Relaxed point defects in Mg6Ti9N16 (R-3m)

Each is one defect in a periodic cell, named by the atoms that it adds and removes. Nearby atoms may have rearranged, and its site needn't be the most stable one. Unless it was free, the lattice is the bulk crystal's, which may come from another functional.

One interstitial Cu atom (CuMg18N48Ti27), relaxed in r2SCAN with the lattice free:
94
Lattice="0.0066 -3.4822 9.9306 -9.0147 -8.6965 9.9278 9.0258 -8.6931 9.9408" pbc="T T T"
N -1.555 -2.592 3.676
N 1.552 -2.591 3.698
Mg -0.004 -1.756 4.951
N 0.005 -3.488 6.301
Ti -0.021 -5.259 7.481
Ti -2.982 -5.232 7.47
Ti 2.991 -5.244 7.454
N -3.047 -6.935 8.471
N 3.003 -6.914 8.494
N -1.515 -4.326 8.504
N -6.006 -6.967 8.604
N 0.028 -6.994 8.582
N 5.995 -6.962 8.609
N 1.498 -4.378 8.57
Cu -1.767 -6.565 9.933
Mg 1.51 -6.156 9.933
Mg -4.514 -6.105 9.927
Mg 4.507 -6.115 9.933
Mg -0.021 -3.542 9.927
N 0.047 -5.234 11.344
N -1.447 -7.868 11.387
N -4.558 -7.827 11.363
N 1.45 -7.817 11.36
N 4.565 -7.823 11.372
Ti -3.003 -7.028 12.334
Ti -7.509 -9.582 12.414
Ti -4.459 -9.58 12.359
Ti -1.513 -9.563 12.383
Ti 1.515 -9.557 12.364
Ti 4.47 -9.577 12.367
Ti 7.5 -9.609 12.383
Ti 3.02 -7.025 12.364
Ti 0.005 -6.935 12.376
N -3.003 -8.722 13.541
N 3.002 -8.71 13.538
N -4.544 -11.308 13.642
N -1.445 -11.319 13.646
N 1.45 -11.309 13.645
N 4.541 -11.304 13.65
N -6.011 -8.791 13.646
N 0.005 -8.792 13.647
N 6.023 -8.792 13.645
Ti -5.98 -10.459 14.888
Mg -2.993 -10.461 14.904
Ti 0.008 -10.456 14.906
Mg 2.998 -10.457 14.9
Ti 5.984 -10.458 14.898
Mg -4.499 -7.857 14.894
Mg 4.511 -7.853 14.897
Mg -1.494 -7.845 14.88
Mg 1.498 -7.846 14.883
N -6.03 -12.14 16.149
N 6.026 -12.128 16.147
N -4.556 -9.621 16.142
N 0.007 -12.158 16.166
N -1.442 -9.614 16.168
N 1.444 -9.618 16.15
N 4.55 -9.613 16.15
N -3.004 -12.204 16.254
N 3.018 -12.201 16.262
Ti -3.024 -13.905 17.428
Ti 0.005 -13.938 17.386
Ti 3.025 -13.915 17.436
Ti 1.521 -11.369 17.431
Ti -7.538 -11.34 17.358
Ti -4.474 -11.345 17.414
Ti 4.46 -11.347 17.436
Ti 7.523 -11.324 17.372
Ti -1.534 -11.363 17.461
N -4.57 -13.101 18.418
N -1.451 -13.098 18.434
N 1.453 -13.106 18.431
N 4.574 -13.094 18.435
N 0.002 -15.665 18.497
Mg -1.525 -14.759 19.867
Mg 1.532 -14.767 19.869
Mg -5.951 -12.199 19.857
Mg 0.014 -12.201 19.865
Mg 5.979 -12.215 19.859
N -1.501 -16.553 21.222
N 1.518 -16.544 21.237
N -5.984 -13.946 21.183
N 0.015 -13.925 21.19
N 5.991 -13.92 21.216
N -2.997 -14.015 21.304
N 3.008 -14.009 21.306
Ti -2.993 -15.675 22.342
Ti 0.012 -15.711 22.366
Ti 3.018 -15.663 22.355
N 0.017 -17.401 23.488
Mg -1.496 -16.555 24.841
Mg 1.519 -16.553 24.849
N -1.55 -18.32 26.084
N 1.562 -18.328 26.101
